Relaxed structures from a DFT study of the reaction GaH(g) → GaH* (adsorption of a growth species) on clean GaN(0001)-2×2 with Ga adatoms

They can include metastable forms and reference structures, such as a clean host or a free molecule. Learned potentials proposed many of the starting structures, and made any amorphous part.

A slab (B3F9Ga52H10N48), relaxed in r2SCAN+rVV10 with the first 45 atoms held:
122
Lattice="11.0051 0 0 -5.5026 9.5307 0 0 0 27.5" pbc="T T F"
F 3.091 1.156 6
F 8.459 2.099 6
F -0.544 3.099 6
F -2.412 4.332 6
F 2.956 5.276 6
F 4.958 6.276 6
F 3.091 7.509 6
F -2.546 8.453 6
F -0.544 9.453 6
B 3.668 0 6.457
B -1.834 3.177 6.457
B 3.668 6.354 6.457
H 9.171 0 6.987
H 0.917 1.588 6.987
H 6.42 1.588 6.987
H 3.668 3.177 6.987
H 0.917 4.765 6.987
H 6.42 4.765 6.987
H -1.834 6.354 6.987
H -4.585 7.942 6.987
H 0.917 7.942 6.987
N 3.668 0 7.997
N 9.171 0 7.997
N 0.917 1.588 7.997
N 6.42 1.588 7.997
N -1.834 3.177 7.997
N 3.668 3.177 7.997
N 0.917 4.765 7.997
N 6.42 4.765 7.997
N -1.834 6.354 7.997
N 3.668 6.354 7.997
N -4.585 7.942 7.997
N 0.917 7.942 7.997
Ga 1.834 0 8.635
Ga 7.337 0 8.635
Ga -0.917 1.588 8.635
Ga 4.586 1.588 8.635
Ga 1.834 3.177 8.635
Ga 7.337 3.177 8.635
Ga -0.917 4.765 8.635
Ga 4.585 4.765 8.635
Ga -3.668 6.354 8.635
Ga 1.834 6.354 8.635
Ga -0.917 7.942 8.635
Ga 4.585 7.942 8.635
N 1.826 0.002 10.585
N -0.907 1.582 10.578
N 4.588 1.594 10.578
N 1.831 3.172 10.571
N 7.329 3.179 10.573
N -0.914 4.775 10.576
N 4.592 4.76 10.573
N 1.823 6.359 10.578
N 7.336 6.352 10.564
N -0.91 7.937 10.584
N 4.592 7.95 10.577
N 1.831 9.525 10.571
Ga 3.668 -0.001 11.21
Ga 9.172 0.002 11.223
Ga 6.423 1.592 11.222
Ga -1.834 3.176 11.203
Ga 3.669 3.182 11.222
Ga 0.918 4.766 11.222
Ga 6.421 4.767 11.239
Ga -1.842 6.355 11.233
Ga 3.668 6.353 11.203
Ga -4.581 7.936 11.233
Ga 0.917 1.587 11.251
Ga 0.916 7.941 11.251
N -1.834 3.175 13.136
N 3.667 6.353 13.136
N 3.668 -0.001 13.162
N 9.163 0.005 13.158
N 0.918 1.588 13.222
N 6.427 1.592 13.157
N 3.668 3.185 13.157
N 0.925 4.761 13.159
N 6.422 4.77 13.176
N -1.854 6.355 13.169
N -4.575 7.926 13.169
N 0.916 7.943 13.222
Ga 7.35 0.031 13.826
Ga 4.591 1.599 13.781
Ga 10.049 1.595 13.816
Ga 1.855 3.204 13.826
Ga 7.349 3.184 13.819
Ga -0.919 4.763 13.796
Ga 4.585 4.779 13.819
Ga 1.859 6.323 13.816
Ga -0.952 7.931 13.814
Ga 4.584 7.939 13.796
Ga -3.661 9.495 13.814
Ga 7.33 6.341 13.885
N 4.596 1.607 15.692
N 7.364 3.168 15.737
N -0.91 4.765 15.669
N 4.564 4.785 15.737
N 4.581 7.949 15.669
N 7.337 0.029 15.815
N 10.059 1.583 15.788
N 1.859 3.192 15.815
N 1.844 6.326 15.788
N 7.327 6.338 15.836
N -0.948 7.94 15.8
N -3.655 9.503 15.8
Ga 0.908 1.586 16.106
Ga 0.919 7.933 16.105
Ga 3.678 0.017 16.443
Ga 6.424 1.643 16.465
Ga -1.838 3.201 16.507
Ga 3.714 3.207 16.465
Ga 6.401 4.735 16.505
Ga 3.69 6.362 16.508
Ga 0.888 4.768 16.561
Ga -1.847 6.314 16.552
Ga 6.392 7.911 16.551
Ga 3.685 9.507 16.561
Ga 4.506 1.45 18.231
Ga -0.938 4.743 18.2
Ga 4.577 7.914 18.199
Ga 5.744 3.591 18.558
H 5.709 3.525 20.115

A slab (B3F9Ga52H10N48), relaxed in r2SCAN+rVV10 with the first 45 atoms held:
122
Lattice="11.0051 0 0 -5.5026 9.5307 0 0 0 27.5" pbc="T T F"
F 3.091 1.156 6
F 8.459 2.099 6
F -0.544 3.099 6
F -2.412 4.332 6
F 2.956 5.276 6
F 4.958 6.276 6
F 3.091 7.509 6
F -2.546 8.453 6
F -0.544 9.453 6
B 3.668 0 6.457
B -1.834 3.177 6.457
B 3.668 6.354 6.457
H 9.171 0 6.987
H 0.917 1.588 6.987
H 6.42 1.588 6.987
H 3.668 3.177 6.987
H 0.917 4.765 6.987
H 6.42 4.765 6.987
H -1.834 6.354 6.987
H -4.585 7.942 6.987
H 0.917 7.942 6.987
N 3.668 0 7.997
N 9.171 0 7.997
N 0.917 1.588 7.997
N 6.42 1.588 7.997
N -1.834 3.177 7.997
N 3.668 3.177 7.997
N 0.917 4.765 7.997
N 6.42 4.765 7.997
N -1.834 6.354 7.997
N 3.668 6.354 7.997
N -4.585 7.942 7.997
N 0.917 7.942 7.997
Ga 1.834 0 8.635
Ga 7.337 0 8.635
Ga -0.917 1.588 8.635
Ga 4.586 1.588 8.635
Ga 1.834 3.177 8.635
Ga 7.337 3.177 8.635
Ga -0.917 4.765 8.635
Ga 4.585 4.765 8.635
Ga -3.668 6.354 8.635
Ga 1.834 6.354 8.635
Ga -0.917 7.942 8.635
Ga 4.585 7.942 8.635
N 1.824 0.005 10.579
N -0.907 1.585 10.578
N 4.588 1.595 10.578
N 1.832 3.175 10.576
N 7.328 3.182 10.58
N -0.91 4.77 10.577
N 4.592 4.761 10.585
N 7.333 6.349 10.57
N 1.826 6.356 10.572
N -0.91 7.937 10.573
N 4.588 7.945 10.577
N 1.833 9.528 10.565
Ga 9.172 0.001 11.219
Ga 6.423 1.588 11.222
Ga -1.835 3.176 11.206
Ga 3.669 3.178 11.227
Ga 0.921 4.774 11.232
Ga -1.833 6.355 11.219
Ga 3.66 6.353 11.216
Ga -4.585 7.944 11.223
Ga 0.918 7.938 11.239
Ga -1.834 9.526 11.205
Ga 0.917 1.588 11.251
Ga 6.419 4.764 11.251
N 9.17 0.002 13.145
N 9.164 3.172 13.149
N -1.837 6.354 13.145
N -1.833 9.523 13.147
N 0.918 1.591 13.222
N 6.427 1.582 13.157
N 3.666 3.178 13.172
N 0.927 4.779 13.17
N 6.419 4.767 13.222
N 3.65 6.353 13.16
N -4.577 7.944 13.158
N 0.92 7.94 13.176
Ga 4.591 1.575 13.781
Ga 10.049 1.586 13.816
Ga 7.351 3.146 13.82
Ga 1.84 3.213 13.819
Ga -0.918 4.766 13.796
Ga 4.55 4.78 13.814
Ga -3.646 6.384 13.821
Ga -0.917 7.932 13.819
Ga 4.583 7.942 13.796
Ga -3.646 9.504 13.82
Ga 1.844 9.523 13.824
Ga 1.829 6.366 13.88
N 7.364 0.008 15.741
N 4.596 1.568 15.692
N -0.921 4.758 15.669
N -0.939 7.923 15.736
N 4.593 7.941 15.67
N 10.059 1.594 15.788
N 7.338 3.147 15.812
N 1.846 3.204 15.804
N 4.555 4.768 15.8
N -3.66 6.38 15.792
N 1.825 6.37 15.832
N -3.643 9.514 15.812
Ga 0.908 1.589 16.106
Ga 6.422 4.773 16.106
Ga 3.678 3.159 16.443
Ga 6.423 1.535 16.465
Ga -1.812 6.345 16.508
Ga 0.899 7.971 16.505
Ga -1.789 9.5 16.465
Ga 3.665 9.507 16.508
Ga -1.817 3.201 16.561
Ga 0.889 4.797 16.552
Ga 3.655 6.394 16.553
Ga 6.39 7.94 16.56
Ga 4.507 1.727 18.231
Ga -0.926 4.794 18.2
Ga 4.566 7.965 18.2
Ga 0.235 9.113 18.558
H 0.198 9.176 20.115

A slab (B3F9Ga52H10N48), relaxed in r2SCAN+rVV10 with the first 45 atoms held:
122
Lattice="11.0051 0 0 -5.5026 9.5307 0 0 0 27.5" pbc="T T F"
F 3.091 1.156 6
F 8.459 2.099 6
F -0.544 3.099 6
F -2.412 4.332 6
F 2.956 5.276 6
F 4.958 6.276 6
F 3.091 7.509 6
F -2.546 8.453 6
F -0.544 9.453 6
B 3.668 0 6.457
B -1.834 3.177 6.457
B 3.668 6.354 6.457
H 9.171 0 6.987
H 0.917 1.588 6.987
H 6.42 1.588 6.987
H 3.668 3.177 6.987
H 0.917 4.765 6.987
H 6.42 4.765 6.987
H -1.834 6.354 6.987
H -4.585 7.942 6.987
H 0.917 7.942 6.987
N 3.668 0 7.997
N 9.171 0 7.997
N 0.917 1.588 7.997
N 6.42 1.588 7.997
N -1.834 3.177 7.997
N 3.668 3.177 7.997
N 0.917 4.765 7.997
N 6.42 4.765 7.997
N -1.834 6.354 7.997
N 3.668 6.354 7.997
N -4.585 7.942 7.997
N 0.917 7.942 7.997
Ga 1.834 0 8.635
Ga 7.337 0 8.635
Ga -0.917 1.588 8.635
Ga 4.586 1.588 8.635
Ga 1.834 3.177 8.635
Ga 7.337 3.177 8.635
Ga -0.917 4.765 8.635
Ga 4.585 4.765 8.635
Ga -3.668 6.354 8.635
Ga 1.834 6.354 8.635
Ga -0.917 7.942 8.635
Ga 4.585 7.942 8.635
N 1.826 0.005 10.584
N -0.91 1.582 10.583
N 4.593 1.591 10.575
N 1.827 3.171 10.569
N 7.332 3.176 10.572
N -0.917 4.771 10.579
N 4.593 4.76 10.573
N -3.666 6.355 10.564
N 1.82 6.36 10.577
N -0.91 7.938 10.583
N 4.593 7.952 10.575
N 1.832 9.526 10.576
Ga 3.668 0 11.212
Ga 9.173 0.001 11.228
Ga 6.424 1.594 11.23
Ga 3.667 3.174 11.21
Ga 9.168 3.175 11.216
Ga 0.916 4.766 11.221
Ga 6.429 4.764 11.229
Ga -1.836 6.357 11.232
Ga 3.665 6.356 11.194
Ga -4.581 7.939 11.231
Ga 0.913 1.586 11.254
Ga 0.913 7.942 11.254
N 3.661 3.173 13.136
N 3.663 6.358 13.126
N 3.667 0.002 13.161
N 0.911 1.588 13.226
N 6.43 1.597 13.168
N 9.164 3.171 13.158
N 0.924 4.764 13.157
N 6.435 4.766 13.162
N -1.843 6.36 13.167
N -4.575 7.931 13.168
N 0.911 7.945 13.226
N 3.665 9.529 13.17
Ga 7.348 0.029 13.825
Ga 4.589 1.599 13.795
Ga 10.047 1.591 13.833
Ga 1.853 3.205 13.819
Ga -0.919 4.764 13.802
Ga 4.587 4.767 13.76
Ga 1.855 6.325 13.814
Ga -0.958 7.944 13.833
Ga 4.589 7.929 13.795
Ga -3.655 9.501 13.82
Ga 7.341 3.187 13.853
Ga 7.339 6.344 13.859
N 4.574 4.766 15.649
N 4.588 1.616 15.692
N -0.911 4.765 15.674
N 4.588 7.914 15.692
N 7.344 0.019 15.808
N 10.047 1.564 15.82
N 1.845 3.199 15.798
N 7.351 3.183 15.793
N -3.656 6.348 15.798
N 1.846 6.331 15.795
N -0.958 7.968 15.82
N -3.66 9.51 15.804
Ga 0.906 1.593 16.109
Ga 0.906 7.935 16.109
Ga 3.667 0.064 16.547
Ga 6.428 1.628 16.501
Ga -1.838 3.203 16.541
Ga 3.701 3.228 16.457
Ga 6.4 4.764 16.48
Ga -1.838 6.328 16.542
Ga 3.701 6.302 16.461
Ga 6.427 7.903 16.502
Ga 3.667 9.467 16.546
Ga 0.886 4.766 16.565
Ga 4.654 1.638 18.207
Ga -0.936 4.766 18.204
Ga 4.654 7.894 18.207
Ga 5.166 4.752 18.555
H 4.788 4.756 20.064

A slab (B3F9Ga52H10N48), relaxed in r2SCAN+rVV10 with the first 45 atoms held:
122
Lattice="11.0051 0 0 -5.5026 9.5307 0 0 0 27.5" pbc="T T F"
F 3.091 1.156 6
F 8.459 2.099 6
F -0.544 3.099 6
F -2.412 4.332 6
F 2.956 5.276 6
F 4.958 6.276 6
F 3.091 7.509 6
F -2.546 8.453 6
F -0.544 9.453 6
B 3.668 0 6.457
B -1.834 3.177 6.457
B 3.668 6.354 6.457
H 9.171 0 6.987
H 0.917 1.588 6.987
H 6.42 1.588 6.987
H 3.668 3.177 6.987
H 0.917 4.765 6.987
H 6.42 4.765 6.987
H -1.834 6.354 6.987
H -4.585 7.942 6.987
H 0.917 7.942 6.987
N 3.668 0 7.997
N 9.171 0 7.997
N 0.917 1.588 7.997
N 6.42 1.588 7.997
N -1.834 3.177 7.997
N 3.668 3.177 7.997
N 0.917 4.765 7.997
N 6.42 4.765 7.997
N -1.834 6.354 7.997
N 3.668 6.354 7.997
N -4.585 7.942 7.997
N 0.917 7.942 7.997
Ga 1.834 0 8.635
Ga 7.337 0 8.635
Ga -0.917 1.588 8.635
Ga 4.586 1.588 8.635
Ga 1.834 3.177 8.635
Ga 7.337 3.177 8.635
Ga -0.917 4.765 8.635
Ga 4.585 4.765 8.635
Ga -3.668 6.354 8.635
Ga 1.834 6.354 8.635
Ga -0.917 7.942 8.635
Ga 4.585 7.942 8.635
N 1.828 0.001 10.58
N -0.906 1.583 10.576
N 4.586 1.594 10.575
N 1.835 3.176 10.572
N 7.326 3.183 10.576
N -0.913 4.774 10.575
N 4.59 4.761 10.58
N -3.669 6.354 10.572
N 1.826 6.354 10.581
N -0.913 7.936 10.58
N 4.59 7.946 10.576
N 1.83 9.524 10.568
Ga 3.67 0 11.214
Ga 9.173 0 11.216
Ga 0.924 1.587 11.242
Ga 6.418 1.59 11.215
Ga -1.834 3.178 11.199
Ga 3.671 3.178 11.231
Ga 0.916 4.765 11.231
Ga 6.416 4.771 11.242
Ga -1.833 6.353 11.231
Ga 3.668 6.355 11.214
Ga -4.586 7.945 11.231
Ga 0.913 7.935 11.243
N 9.168 0.002 13.146
N 6.423 1.587 13.146
N 9.17 3.175 13.136
N 3.673 0.001 13.162
N 0.932 1.59 13.199
N 3.671 3.177 13.17
N 0.915 4.761 13.171
N 6.413 4.779 13.199
N -1.837 6.35 13.171
N 3.667 6.358 13.162
N -4.587 7.945 13.171
N 0.91 7.931 13.201
Ga 7.345 0.015 13.792
Ga 4.598 1.587 13.83
Ga 10.07 1.591 13.785
Ga 1.853 3.202 13.831
Ga 7.347 3.162 13.785
Ga -0.925 4.752 13.829
Ga 4.554 4.771 13.825
Ga 1.849 6.325 13.826
Ga -3.656 6.383 13.831
Ga -0.949 7.94 13.826
Ga 4.578 7.953 13.83
Ga -3.648 9.506 13.825
N -0.914 1.589 15.73
N 4.633 1.589 15.725
N 7.336 3.179 15.731
N -0.941 4.724 15.725
N 4.562 7.984 15.725
N 1.831 9.525 15.735
N 1.865 3.199 15.806
N 4.55 4.781 15.801
N 1.841 6.315 15.802
N -3.664 6.391 15.806
N -0.954 7.928 15.802
N -3.638 9.508 15.801
Ga 0.932 1.588 16.087
Ga 6.412 4.777 16.088
Ga 0.908 7.926 16.091
Ga 9.149 0.038 16.524
Ga 6.463 1.588 16.525
Ga 9.149 3.139 16.525
Ga 3.697 0.014 16.573
Ga 3.699 3.165 16.573
Ga 0.891 4.746 16.573
Ga -1.838 6.321 16.573
Ga 3.666 6.386 16.574
Ga 6.394 7.962 16.574
Ga 4.563 1.589 18.293
Ga -0.904 4.787 18.294
Ga 4.596 7.924 18.296
Ga 8.257 1.588 18.466
H 8.26 1.589 20.02

A slab (B3F9Ga52H10N48), relaxed in r2SCAN+rVV10 with the first 45 atoms held:
122
Lattice="11.0051 0 0 -5.5026 9.5307 0 0 0 27.5" pbc="T T F"
F 3.091 1.156 6
F 8.459 2.099 6
F -0.544 3.099 6
F -2.412 4.332 6
F 2.956 5.276 6
F 4.958 6.276 6
F 3.091 7.509 6
F -2.546 8.453 6
F -0.544 9.453 6
B 3.668 0 6.457
B -1.834 3.177 6.457
B 3.668 6.354 6.457
H 9.171 0 6.987
H 0.917 1.588 6.987
H 6.42 1.588 6.987
H 3.668 3.177 6.987
H 0.917 4.765 6.987
H 6.42 4.765 6.987
H -1.834 6.354 6.987
H -4.585 7.942 6.987
H 0.917 7.942 6.987
N 3.668 0 7.997
N 9.171 0 7.997
N 0.917 1.588 7.997
N 6.42 1.588 7.997
N -1.834 3.177 7.997
N 3.668 3.177 7.997
N 0.917 4.765 7.997
N 6.42 4.765 7.997
N -1.834 6.354 7.997
N 3.668 6.354 7.997
N -4.585 7.942 7.997
N 0.917 7.942 7.997
Ga 1.834 0 8.635
Ga 7.337 0 8.635
Ga -0.917 1.588 8.635
Ga 4.586 1.588 8.635
Ga 1.834 3.177 8.635
Ga 7.337 3.177 8.635
Ga -0.917 4.765 8.635
Ga 4.585 4.765 8.635
Ga -3.668 6.354 8.635
Ga 1.834 6.354 8.635
Ga -0.917 7.942 8.635
Ga 4.585 7.942 8.635
N 1.825 0.005 10.578
N -0.909 1.583 10.578
N 4.589 1.595 10.576
N 1.832 3.173 10.57
N 7.328 3.184 10.578
N -0.914 4.773 10.577
N 4.594 4.76 10.578
N 1.826 6.358 10.58
N 7.335 6.35 10.571
N -0.908 7.938 10.578
N 4.589 7.947 10.577
N 1.832 9.524 10.57
Ga 9.171 0.002 11.222
Ga 0.916 1.588 11.249
Ga 6.423 1.59 11.218
Ga -1.835 3.176 11.204
Ga 3.669 3.18 11.224
Ga 0.919 4.767 11.223
Ga -1.833 6.359 11.226
Ga 3.668 6.351 11.21
Ga -4.584 7.944 11.223
Ga -1.834 9.529 11.207
Ga 6.417 4.767 11.25
Ga 0.915 7.94 11.251
N 6.433 1.588 13.148
N 9.169 3.175 13.144
N -1.836 9.529 13.148
N 9.167 0.003 13.155
N 0.915 1.59 13.213
N 3.665 3.18 13.157
N 0.923 4.763 13.156
N 6.416 4.772 13.217
N 3.667 6.345 13.153
N -1.837 6.364 13.162
N -4.58 7.943 13.156
N 0.913 7.94 13.218
Ga 7.351 0.024 13.821
Ga 4.595 1.587 13.798
Ga 10.054 1.591 13.819
Ga 1.849 3.202 13.826
Ga 7.354 3.155 13.813
Ga -0.917 4.766 13.799
Ga 4.551 4.761 13.834
Ga 1.851 6.325 13.822
Ga -3.653 6.384 13.826
Ga 4.585 7.94 13.8
Ga -0.952 7.951 13.834
Ga -3.652 9.507 13.819
N 4.624 1.587 15.68
N -0.916 4.771 15.671
N 4.586 7.937 15.673
N 7.349 0.017 15.786
N 10.052 1.589 15.792
N 1.855 3.195 15.794
N 7.35 3.161 15.779
N 4.552 4.744 15.82
N 1.85 6.322 15.795
N -3.653 6.386 15.799
N -0.951 7.964 15.82
N -3.647 9.512 15.789
Ga 0.91 1.588 16.103
Ga 6.422 4.772 16.098
Ga 0.919 7.935 16.1
Ga 6.396 1.591 16.534
Ga -1.828 3.203 16.544
Ga 0.893 4.757 16.543
Ga 6.395 7.952 16.543
Ga 3.674 9.506 16.545
Ga 3.69 0.074 16.554
Ga 3.693 3.101 16.559
Ga -1.82 6.338 16.554
Ga 3.682 6.369 16.554
Ga -0.917 4.763 18.2
Ga 4.586 7.943 18.201
Ga 4.015 1.575 18.555
Ga 6.284 1.603 19.074
H 7.443 1.631 20.092
